Relaxed surfaces of Sn2Ti3O10 (P-421m)

Miller indices refer to the conventional cell with roughly a = 4.7 Å, c = 15.3 Å. A slab's termination, or an adsorbate's site, needn't be the most stable one. Unless it was free, the lattice is the bulk crystal's, which may come from another functional.

A (110) slab with H2O added as an adsorbate (2 H, 61 O, 12 Sn and 18 Ti atoms), relaxed in r2SCAN with the first 30 atoms held:
93
Lattice="6.5907 0 0 0 15.309 0 0 0 23.9168" pbc="T T F"
O 1.66 0.801 6.082
O 1.654 4.054 6.169
O 1.653 9.839 6.232
O 1.656 12.811 6.156
O 1.657 6.946 6.262
O 3.748 2.455 7.235
O 6.155 2.453 7.233
O 3.716 11.307 7.227
O 6.19 11.305 7.235
Ti 1.66 11.37 7.217
O 3.725 14.507 7.176
O 6.174 14.508 7.168
Sn 1.657 2.384 7.291
Ti 1.661 5.45 7.269
O 3.739 5.43 7.314
O 6.17 5.438 7.325
O 3.736 8.384 7.317
O 6.175 8.382 7.34
Sn 1.655 14.508 7.261
Sn 4.949 0.829 7.401
Ti 1.663 8.417 7.379
Sn 4.953 12.893 7.435
Ti 4.956 4.002 7.584
Ti 4.954 6.917 7.614
Ti 4.954 9.833 7.608
O 1.644 0.787 8.689
O 1.65 12.937 8.676
O 1.65 3.906 8.776
O 1.668 6.921 8.805
O 1.665 9.884 8.778
O 4.921 0.781 9.416
O 4.932 3.942 9.406
O 4.923 6.924 9.437
O 4.925 9.89 9.427
O 4.931 12.921 9.441
Sn 1.637 0.814 10.719
O 0.328 2.413 10.721
Ti 1.557 3.951 10.683
O 0.309 5.416 10.682
O 2.98 5.4 10.704
Ti 4.787 5.44 10.692
Ti 1.484 6.909 10.71
O 0.302 8.401 10.713
O 2.978 8.398 10.721
Ti 4.76 8.442 10.729
Ti 1.502 9.877 10.712
O 0.272 11.326 10.682
O 3.006 11.347 10.702
Ti 4.85 11.45 10.691
Sn 1.619 12.911 10.692
O 0.332 14.531 10.726
Sn 4.909 2.329 10.769
O 2.915 2.417 10.762
O 2.934 14.523 10.768
Sn 4.929 14.532 10.78
O 4.966 3.992 12.006
O 4.931 6.91 11.973
O 4.926 9.903 11.989
O 4.964 12.865 11.986
O 4.953 0.792 12.119
O 1.595 3.98 12.628
O 1.657 6.926 12.638
O 1.653 9.887 12.658
O 1.597 12.871 12.712
O 1.58 0.792 12.788
Ti 4.926 3.991 13.827
Ti 4.964 6.909 13.809
Ti 4.934 9.829 13.817
Sn 1.628 2.468 14.027
O 3.694 2.527 14.03
Sn 4.955 12.886 13.987
O 3.727 5.444 14.103
O 6.161 5.459 14.121
Ti 1.657 8.411 14.052
O 3.726 8.385 14.108
O 6.171 8.388 14.086
Sn 1.639 14.428 14.061
O 3.68 14.454 14.068
Sn 4.909 0.828 14.217
O 6.157 2.481 14.213
Ti 1.646 5.477 14.165
Ti 1.647 11.34 14.214
O 3.705 11.301 14.19
O 6.181 11.292 14.209
O 6.189 14.488 14.238
O 1.647 6.955 15.188
O 1.651 9.832 15.211
O 1.661 4.05 15.254
O 1.661 12.812 15.257
O 1.717 0.806 15.365
H 2.521 0.81 15.93
O 4.452 0.749 16.153
H 4.848 1.461 16.667

A (110) slab with H2O added as an adsorbate (2 H, 61 O, 12 Sn and 18 Ti atoms), relaxed in r2SCAN with the first 30 atoms held:
93
Lattice="6.5907 0 0 0 15.309 0 0 0 23.9168" pbc="T T F"
O 1.66 0.801 6.082
O 1.654 4.054 6.169
O 1.653 9.839 6.232
O 1.656 12.811 6.156
O 1.657 6.946 6.262
O 3.748 2.455 7.235
O 6.155 2.453 7.233
O 3.716 11.307 7.227
O 6.19 11.305 7.235
Ti 1.66 11.37 7.217
O 3.725 14.507 7.176
O 6.174 14.508 7.168
Sn 1.657 2.384 7.291
Ti 1.661 5.45 7.269
O 3.739 5.43 7.314
O 6.17 5.438 7.325
O 3.736 8.384 7.317
O 6.175 8.382 7.34
Sn 1.655 14.508 7.261
Sn 4.949 0.829 7.401
Ti 1.663 8.417 7.379
Sn 4.953 12.893 7.435
Ti 4.956 4.002 7.584
Ti 4.954 6.917 7.614
Ti 4.954 9.833 7.608
O 1.644 0.787 8.689
O 1.65 12.937 8.676
O 1.65 3.906 8.776
O 1.668 6.921 8.805
O 1.665 9.884 8.778
O 4.962 0.76 9.397
O 4.954 3.976 9.399
O 4.94 6.908 9.439
O 4.945 9.896 9.423
O 4.967 12.887 9.452
Ti 1.518 9.875 10.645
Sn 1.673 0.812 10.706
Sn 4.933 2.347 10.688
O 0.348 2.42 10.719
O 2.942 2.439 10.688
Ti 1.59 3.929 10.702
O 0.329 5.405 10.725
O 2.99 5.405 10.721
Ti 4.799 5.448 10.737
Ti 1.494 6.899 10.708
O 0.323 8.404 10.718
O 2.981 8.396 10.7
Ti 4.766 8.454 10.689
O 0.303 11.331 10.737
O 3.018 11.337 10.704
Sn 1.659 12.916 10.724
O 2.971 14.511 10.702
Ti 4.869 11.481 10.796
O 0.358 14.518 10.752
Sn 4.96 14.489 10.772
O 4.919 0.811 12.01
O 4.946 3.96 12.012
O 4.935 6.919 11.977
O 4.921 9.871 11.981
O 4.932 12.856 12.075
O 1.715 0.809 12.717
O 1.666 3.915 12.683
O 1.676 6.935 12.652
O 1.718 9.891 12.656
O 1.727 12.902 12.774
Ti 4.967 3.985 13.841
Ti 4.955 6.912 13.817
Ti 4.972 9.843 13.811
Sn 4.953 0.814 14.006
Ti 1.689 11.162 14.025
O 6.25 11.209 14.046
O 6.214 14.542 14.007
Sn 1.668 2.353 14.146
O 3.74 5.404 14.121
O 6.184 5.408 14.112
Ti 1.674 8.279 14.088
O 3.742 8.334 14.127
O 6.191 8.342 14.09
Sn 1.671 14.514 14.105
O 3.756 2.448 14.212
O 6.167 2.445 14.166
Ti 1.666 5.359 14.167
O 3.723 11.253 14.209
Sn 5.001 12.885 14.232
O 3.723 14.517 14.212
O 1.664 6.886 15.209
O 1.659 9.813 15.182
O 1.629 0.767 15.338
O 1.658 4.013 15.299
O 1.585 12.821 15.318
H 0.853 12.818 15.962
O 5.42 12.985 16.17
H 4.923 12.363 16.71

A (110) slab with H2O added as an adsorbate (2 H, 61 O, 12 Sn and 18 Ti atoms), relaxed in r2SCAN with the first 30 atoms held:
93
Lattice="6.5907 0 0 0 15.309 0 0 0 23.9168" pbc="T T F"
O 1.66 0.801 6.082
O 1.654 4.054 6.169
O 1.653 9.839 6.232
O 1.656 12.811 6.156
O 1.657 6.946 6.262
O 3.748 2.455 7.235
O 6.155 2.453 7.233
O 3.716 11.307 7.227
O 6.19 11.305 7.235
Ti 1.66 11.37 7.217
O 3.725 14.507 7.176
O 6.174 14.508 7.168
Sn 1.657 2.384 7.291
Ti 1.661 5.45 7.269
O 3.739 5.43 7.314
O 6.17 5.438 7.325
O 3.736 8.384 7.317
O 6.175 8.382 7.34
Sn 1.655 14.508 7.261
Sn 4.949 0.829 7.401
Ti 1.663 8.417 7.379
Sn 4.953 12.893 7.435
Ti 4.956 4.002 7.584
Ti 4.954 6.917 7.614
Ti 4.954 9.833 7.608
O 1.644 0.787 8.689
O 1.65 12.937 8.676
O 1.65 3.906 8.776
O 1.668 6.921 8.805
O 1.665 9.884 8.778
O 4.924 0.781 9.416
O 4.933 3.942 9.406
O 4.925 6.924 9.438
O 4.926 9.89 9.427
O 4.934 12.921 9.441
Sn 1.64 0.814 10.719
O 0.331 2.413 10.722
Ti 1.561 3.951 10.683
O 0.311 5.415 10.682
O 2.982 5.399 10.704
Ti 4.789 5.439 10.693
Ti 1.485 6.91 10.71
O 0.304 8.4 10.714
O 2.98 8.398 10.721
Ti 4.762 8.441 10.729
Ti 1.506 9.877 10.712
O 0.274 11.325 10.683
O 3.008 11.346 10.701
Ti 4.853 11.449 10.691
Sn 1.621 12.91 10.692
O 0.334 14.531 10.727
Sn 4.912 2.329 10.77
O 2.918 2.416 10.761
O 2.936 14.522 10.766
Sn 4.932 14.532 10.78
O 4.968 3.991 12.007
O 4.933 6.909 11.974
O 4.93 9.902 11.989
O 4.965 12.864 11.985
O 4.952 0.791 12.12
O 1.599 3.98 12.628
O 1.661 6.926 12.638
O 1.655 9.887 12.659
O 1.602 12.869 12.712
O 1.586 0.791 12.789
Ti 4.927 3.99 13.828
Ti 4.967 6.909 13.809
Ti 4.94 9.829 13.817
Sn 1.631 2.467 14.026
O 3.697 2.525 14.03
Sn 4.957 12.886 13.987
O 3.73 5.443 14.104
O 6.165 5.458 14.121
Ti 1.663 8.411 14.052
O 3.73 8.385 14.108
O 6.175 8.388 14.085
Sn 1.642 14.427 14.06
O 3.682 14.454 14.068
Sn 4.911 0.828 14.219
O 6.161 2.479 14.214
Ti 1.646 5.476 14.166
Ti 1.652 11.34 14.214
O 3.708 11.3 14.189
O 6.184 11.292 14.211
O 6.192 14.487 14.233
O 1.65 6.955 15.189
O 1.656 9.832 15.212
O 1.665 4.05 15.254
O 1.664 12.812 15.256
O 1.721 0.805 15.363
H 2.523 0.81 15.929
O 4.456 0.742 16.156
H 4.931 1.387 16.691

A (110) slab with NH3 added as an adsorbate (3 H, 1 N, 60 O, 12 Sn and 18 Ti atoms), relaxed in r2SCAN with the first 30 atoms held:
94
Lattice="6.5907 0 0 0 15.309 0 0 0 23.9168" pbc="T T F"
O 1.66 0.801 6.082
O 1.654 4.054 6.169
O 1.653 9.839 6.232
O 1.656 12.811 6.156
O 1.657 6.946 6.262
O 3.748 2.455 7.235
O 6.155 2.453 7.233
O 3.716 11.307 7.227
O 6.19 11.305 7.235
Ti 1.66 11.37 7.217
O 3.725 14.507 7.176
O 6.174 14.508 7.168
Sn 1.657 2.384 7.291
Ti 1.661 5.45 7.269
O 3.739 5.43 7.314
O 6.17 5.438 7.325
O 3.736 8.384 7.317
O 6.175 8.382 7.34
Sn 1.655 14.508 7.261
Sn 4.949 0.829 7.401
Ti 1.663 8.417 7.379
Sn 4.953 12.893 7.435
Ti 4.956 4.002 7.584
Ti 4.954 6.917 7.614
Ti 4.954 9.833 7.608
O 1.644 0.787 8.689
O 1.65 12.937 8.676
O 1.65 3.906 8.776
O 1.668 6.921 8.805
O 1.665 9.884 8.778
O 4.927 0.767 9.395
O 4.935 3.972 9.401
O 4.923 6.909 9.441
O 4.918 9.905 9.427
O 4.931 12.889 9.445
Sn 1.632 0.812 10.712
Sn 4.91 2.349 10.691
O 0.323 2.424 10.695
O 2.922 2.418 10.727
Ti 1.565 3.934 10.711
O 0.312 5.404 10.714
O 2.982 5.397 10.726
Ti 4.786 5.446 10.73
Ti 1.481 6.902 10.707
O 0.303 8.394 10.7
O 2.977 8.401 10.717
Ti 4.758 8.446 10.689
Ti 1.496 9.876 10.708
O 0.271 11.334 10.699
O 3.002 11.352 10.739
Sn 1.616 12.917 10.713
O 0.322 14.523 10.696
O 2.938 14.517 10.745
Sn 4.926 14.496 10.744
Ti 4.849 11.463 10.758
O 4.963 0.799 12.011
O 4.943 3.96 12.017
O 4.929 6.919 11.979
O 4.952 9.881 11.973
O 4.956 12.881 12.051
O 1.662 6.93 12.637
O 1.565 0.795 12.735
O 1.626 3.908 12.669
O 1.619 9.882 12.654
O 1.575 12.925 12.75
Ti 4.944 3.999 13.839
Ti 4.951 6.918 13.811
Ti 4.944 9.834 13.793
Sn 4.943 0.832 13.995
Sn 1.645 2.372 14.142
O 3.727 5.417 14.112
O 6.165 5.428 14.113
Ti 1.65 8.37 14.051
O 3.728 8.369 14.107
O 6.171 8.356 14.101
O 3.675 11.236 14.088
Sn 4.916 12.883 14.122
Sn 1.632 14.501 14.136
O 3.694 14.543 14.094
O 3.734 2.457 14.163
O 6.144 2.452 14.233
Ti 1.65 5.42 14.164
Ti 1.638 11.316 14.172
O 6.175 11.271 14.224
O 6.156 14.522 14.327
O 1.649 6.929 15.181
O 1.655 9.834 15.2
O 1.697 0.781 15.349
O 1.651 4.04 15.28
O 1.741 12.797 15.276
H 3.394 12.78 16.257
N 4.428 12.823 16.29
H 4.793 11.998 16.754
H 4.719 13.643 16.812

A (110) slab with NH3 added as an adsorbate (3 H, 1 N, 60 O, 12 Sn and 18 Ti atoms), relaxed in r2SCAN with the first 30 atoms held:
94
Lattice="6.5907 0 0 0 15.309 0 0 0 23.9168" pbc="T T F"
O 1.66 0.801 6.082
O 1.654 4.054 6.169
O 1.653 9.839 6.232
O 1.656 12.811 6.156
O 1.657 6.946 6.262
O 3.748 2.455 7.235
O 6.155 2.453 7.233
O 3.716 11.307 7.227
O 6.19 11.305 7.235
Ti 1.66 11.37 7.217
O 3.725 14.507 7.176
O 6.174 14.508 7.168
Sn 1.657 2.384 7.291
Ti 1.661 5.45 7.269
O 3.739 5.43 7.314
O 6.17 5.438 7.325
O 3.736 8.384 7.317
O 6.175 8.382 7.34
Sn 1.655 14.508 7.261
Sn 4.949 0.829 7.401
Ti 1.663 8.417 7.379
Sn 4.953 12.893 7.435
Ti 4.956 4.002 7.584
Ti 4.954 6.917 7.614
Ti 4.954 9.833 7.608
O 1.644 0.787 8.689
O 1.65 12.937 8.676
O 1.65 3.906 8.776
O 1.668 6.921 8.805
O 1.665 9.884 8.778
O 4.935 0.776 9.392
O 4.938 3.979 9.398
O 4.921 6.919 9.449
O 4.926 9.89 9.429
O 4.94 12.894 9.431
Sn 1.651 0.813 10.715
O 0.335 2.415 10.707
O 2.934 2.423 10.724
Sn 4.924 2.357 10.687
Ti 1.582 3.939 10.708
O 0.315 5.403 10.714
O 2.979 5.399 10.736
Ti 1.487 6.897 10.713
O 0.307 8.399 10.708
O 2.977 8.406 10.733
Ti 1.504 9.872 10.696
O 0.282 11.34 10.704
O 3.007 11.345 10.718
Ti 4.855 11.426 10.686
Sn 1.63 12.918 10.717
O 0.336 14.525 10.714
O 2.952 14.516 10.724
Sn 4.94 14.508 10.718
Ti 4.798 5.479 10.764
Ti 4.763 8.404 10.756
O 4.941 0.792 12.023
O 4.956 3.957 12.009
O 4.92 6.917 12.007
O 4.951 9.909 11.982
O 4.945 12.884 11.985
O 1.64 6.931 12.641
O 1.64 0.786 12.743
O 1.621 3.907 12.669
O 1.633 9.885 12.665
O 1.648 12.935 12.76
Ti 4.95 3.99 13.817
Ti 4.954 9.847 13.795
Sn 4.941 0.829 14.013
Ti 4.923 6.918 13.992
Ti 1.648 8.432 14.019
O 3.704 8.436 14.048
Sn 4.942 12.896 13.978
Sn 1.647 2.387 14.137
O 3.708 5.383 14.068
O 6.158 5.429 14.115
O 6.161 8.395 14.113
O 6.146 2.448 14.212
O 3.737 2.455 14.188
Ti 1.64 5.443 14.153
O 3.708 11.31 14.199
O 6.184 11.316 14.208
Ti 1.649 11.373 14.225
Sn 1.648 14.512 14.169
O 6.166 14.51 14.249
O 3.718 14.509 14.256
O 1.705 6.943 15.187
O 1.647 9.837 15.21
O 1.644 4.06 15.278
O 1.646 12.817 15.285
O 1.652 0.805 15.353
N 4.645 6.926 16.176
H 3.632 6.964 16.31
H 5.004 6.097 16.637
H 5.066 7.73 16.63

A (110) slab with NH3 added as an adsorbate (3 H, 1 N, 60 O, 12 Sn and 18 Ti atoms), relaxed in r2SCAN with the first 30 atoms held:
94
Lattice="6.5907 0 0 0 15.309 0 0 0 23.9168" pbc="T T F"
O 1.66 0.801 6.082
O 1.654 4.054 6.169
O 1.653 9.839 6.232
O 1.656 12.811 6.156
O 1.657 6.946 6.262
O 3.748 2.455 7.235
O 6.155 2.453 7.233
O 3.716 11.307 7.227
O 6.19 11.305 7.235
Ti 1.66 11.37 7.217
O 3.725 14.507 7.176
O 6.174 14.508 7.168
Sn 1.657 2.384 7.291
Ti 1.661 5.45 7.269
O 3.739 5.43 7.314
O 6.17 5.438 7.325
O 3.736 8.384 7.317
O 6.175 8.382 7.34
Sn 1.655 14.508 7.261
Sn 4.949 0.829 7.401
Ti 1.663 8.417 7.379
Sn 4.953 12.893 7.435
Ti 4.956 4.002 7.584
Ti 4.954 6.917 7.614
Ti 4.954 9.833 7.608
O 1.644 0.787 8.689
O 1.65 12.937 8.676
O 1.65 3.906 8.776
O 1.668 6.921 8.805
O 1.665 9.884 8.778
O 4.922 0.782 9.408
O 4.933 3.95 9.405
O 4.925 6.921 9.44
O 4.926 9.892 9.429
O 4.933 12.907 9.436
Sn 1.639 0.811 10.714
Sn 4.912 2.334 10.749
O 0.325 2.415 10.708
O 2.922 2.418 10.746
Ti 1.562 3.938 10.703
O 0.312 5.409 10.696
O 2.983 5.397 10.713
Ti 4.786 5.44 10.694
Ti 1.482 6.903 10.711
O 0.303 8.399 10.714
O 2.982 8.398 10.719
Ti 4.76 8.439 10.726
Ti 1.499 9.876 10.716
O 0.275 11.329 10.694
O 3.007 11.354 10.713
Ti 4.849 11.442 10.69
Sn 1.618 12.916 10.709
O 0.327 14.527 10.703
O 2.941 14.518 10.748
Sn 4.93 14.523 10.749
O 4.962 3.982 12.005
O 4.933 6.91 11.977
O 4.929 9.901 11.991
O 4.969 12.875 11.977
O 4.953 0.784 12.093
O 1.663 6.926 12.634
O 1.58 0.786 12.749
O 1.604 3.937 12.651
O 1.659 9.886 12.653
O 1.594 12.914 12.744
Ti 4.935 3.995 13.821
Ti 4.966 6.91 13.809
Ti 4.937 9.827 13.816
Sn 4.966 12.88 13.966
Sn 4.919 0.83 14.148
Sn 1.632 2.405 14.094
O 3.715 2.514 14.074
O 3.733 5.439 14.108
O 6.166 5.453 14.122
Ti 1.659 8.409 14.05
O 3.732 8.382 14.113
O 6.174 8.386 14.089
Sn 1.643 14.49 14.132
O 3.702 14.453 14.127
O 6.146 2.474 14.233
Ti 1.651 5.452 14.164
O 3.712 11.303 14.189
O 6.188 11.291 14.211
Ti 1.654 11.363 14.217
O 6.173 14.492 14.321
O 1.652 6.947 15.179
O 1.658 9.838 15.204
O 1.767 0.807 15.344
O 1.665 4.048 15.269
O 1.668 12.814 15.28
H 3.349 0.846 16.211
N 4.395 0.872 16.29
H 4.73 0.076 16.821
H 4.688 1.722 16.759

A (110) slab with NH3 added as an adsorbate (3 H, 1 N, 60 O, 12 Sn and 18 Ti atoms), relaxed in r2SCAN with the first 30 atoms held:
94
Lattice="6.5907 0 0 0 15.309 0 0 0 23.9168" pbc="T T F"
O 1.66 0.801 6.082
O 1.654 4.054 6.169
O 1.653 9.839 6.232
O 1.656 12.811 6.156
O 1.657 6.946 6.262
O 3.748 2.455 7.235
O 6.155 2.453 7.233
O 3.716 11.307 7.227
O 6.19 11.305 7.235
Ti 1.66 11.37 7.217
O 3.725 14.507 7.176
O 6.174 14.508 7.168
Sn 1.657 2.384 7.291
Ti 1.661 5.45 7.269
O 3.739 5.43 7.314
O 6.17 5.438 7.325
O 3.736 8.384 7.317
O 6.175 8.382 7.34
Sn 1.655 14.508 7.261
Sn 4.949 0.829 7.401
Ti 1.663 8.417 7.379
Sn 4.953 12.893 7.435
Ti 4.956 4.002 7.584
Ti 4.954 6.917 7.614
Ti 4.954 9.833 7.608
O 1.644 0.787 8.689
O 1.65 12.937 8.676
O 1.65 3.906 8.776
O 1.668 6.921 8.805
O 1.665 9.884 8.778
O 4.924 0.782 9.418
O 4.933 3.939 9.406
O 4.926 6.925 9.436
O 4.926 9.889 9.426
O 4.933 12.922 9.44
Sn 1.64 0.813 10.719
O 0.33 2.413 10.726
Ti 1.56 3.95 10.685
O 0.312 5.414 10.683
O 2.981 5.401 10.7
Ti 4.787 5.438 10.686
Ti 1.485 6.908 10.709
O 0.305 8.401 10.714
O 2.98 8.398 10.72
Ti 4.761 8.439 10.731
Ti 1.502 9.876 10.712
O 0.275 11.325 10.681
O 3.008 11.349 10.702
Ti 4.851 11.447 10.682
Sn 1.619 12.911 10.693
O 0.333 14.531 10.726
Sn 4.912 2.326 10.777
O 2.918 2.415 10.761
O 2.936 14.521 10.766
Sn 4.931 14.534 10.781
O 4.965 3.994 12.001
O 4.933 6.908 11.971
O 4.93 9.903 11.986
O 4.972 12.864 11.977
O 4.951 0.787 12.134
O 1.607 3.981 12.628
O 1.662 6.929 12.638
O 1.656 9.888 12.658
O 1.593 12.873 12.716
O 1.587 0.787 12.786
Ti 4.937 3.99 13.821
Ti 4.966 6.906 13.807
Ti 4.94 9.824 13.814
Sn 1.634 2.464 14.027
O 3.7 2.537 14.036
Ti 1.66 8.408 14.05
Sn 4.964 12.876 13.971
O 3.733 5.448 14.105
O 6.168 5.462 14.118
O 3.73 8.384 14.107
O 6.176 8.387 14.085
Sn 1.645 14.429 14.067
O 3.688 14.436 14.08
Sn 4.913 0.832 14.24
O 6.166 2.494 14.187
Ti 1.653 5.475 14.165
Ti 1.655 11.338 14.215
O 3.711 11.295 14.186
O 6.188 11.286 14.211
O 6.192 14.476 14.276
O 1.653 6.955 15.188
O 1.657 9.831 15.212
O 1.665 4.051 15.254
O 1.67 12.808 15.263
O 1.733 0.806 15.362
H 2.588 0.823 15.887
N 4.377 0.866 16.235
H 4.773 0.085 16.748
H 4.713 1.706 16.695

A (110) slab (60 O, 12 Sn and 18 Ti atoms), relaxed in r2SCAN with the first 30 atoms held:
90
Lattice="6.5907 0 0 0 15.309 0 0 0 23.9168" pbc="T T F"
O 1.66 0.801 6.082
O 1.654 4.054 6.169
O 1.653 9.839 6.232
O 1.656 12.811 6.156
O 1.657 6.946 6.262
O 3.748 2.455 7.235
O 6.155 2.453 7.233
O 3.716 11.307 7.227
O 6.19 11.305 7.235
Ti 1.66 11.37 7.217
O 3.725 14.507 7.176
O 6.174 14.508 7.168
Sn 1.657 2.384 7.291
Ti 1.661 5.45 7.269
O 3.739 5.43 7.314
O 6.17 5.438 7.325
O 3.736 8.384 7.317
O 6.175 8.382 7.34
Sn 1.655 14.508 7.261
Sn 4.949 0.829 7.401
Ti 1.663 8.417 7.379
Sn 4.953 12.893 7.435
Ti 4.956 4.002 7.584
Ti 4.954 6.917 7.614
Ti 4.954 9.833 7.608
O 1.644 0.787 8.689
O 1.65 12.937 8.676
O 1.65 3.906 8.776
O 1.668 6.921 8.805
O 1.665 9.884 8.778
O 4.94 0.782 9.396
O 4.943 3.965 9.405
O 4.93 6.915 9.444
O 4.931 9.897 9.432
O 4.946 12.891 9.434
Sn 1.653 0.811 10.715
Sn 4.921 2.348 10.716
O 0.332 2.415 10.715
O 2.934 2.421 10.719
Ti 1.574 3.934 10.712
O 0.314 5.401 10.717
O 2.989 5.396 10.717
Ti 4.791 5.443 10.716
Ti 1.483 6.901 10.716
O 0.303 8.399 10.716
O 2.985 8.399 10.713
Ti 4.762 8.44 10.715
Ti 1.501 9.876 10.722
O 0.279 11.338 10.713
O 3.014 11.352 10.713
Ti 4.853 11.44 10.715
Sn 1.63 12.919 10.715
O 0.335 14.526 10.714
O 2.954 14.516 10.714
Sn 4.94 14.508 10.715
O 4.938 0.781 12.035
O 4.944 3.966 12.026
O 4.927 6.915 11.986
O 4.929 9.898 11.997
O 4.947 12.89 11.995
O 1.673 6.924 12.626
O 1.666 9.888 12.646
O 1.649 0.784 12.741
O 1.647 3.906 12.662
O 1.652 12.936 12.753
Ti 4.961 4 13.847
Ti 4.945 6.916 13.817
Ti 4.955 9.833 13.822
Sn 4.948 0.828 14.03
Sn 4.956 12.892 13.995
Sn 1.66 2.379 14.139
O 3.736 5.427 14.117
O 6.168 5.437 14.11
Ti 1.66 8.404 14.056
O 3.734 8.382 14.114
O 6.174 8.382 14.086
O 6.158 2.449 14.193
O 3.751 2.456 14.204
Ti 1.657 5.437 14.161
O 3.716 11.308 14.201
O 6.19 11.301 14.194
Ti 1.661 11.367 14.213
Sn 1.657 14.506 14.17
O 3.727 14.504 14.258
O 6.176 14.508 14.263
O 1.652 6.943 15.169
O 1.654 9.836 15.195
O 1.664 0.798 15.35
O 1.651 4.05 15.267
O 1.653 12.808 15.275
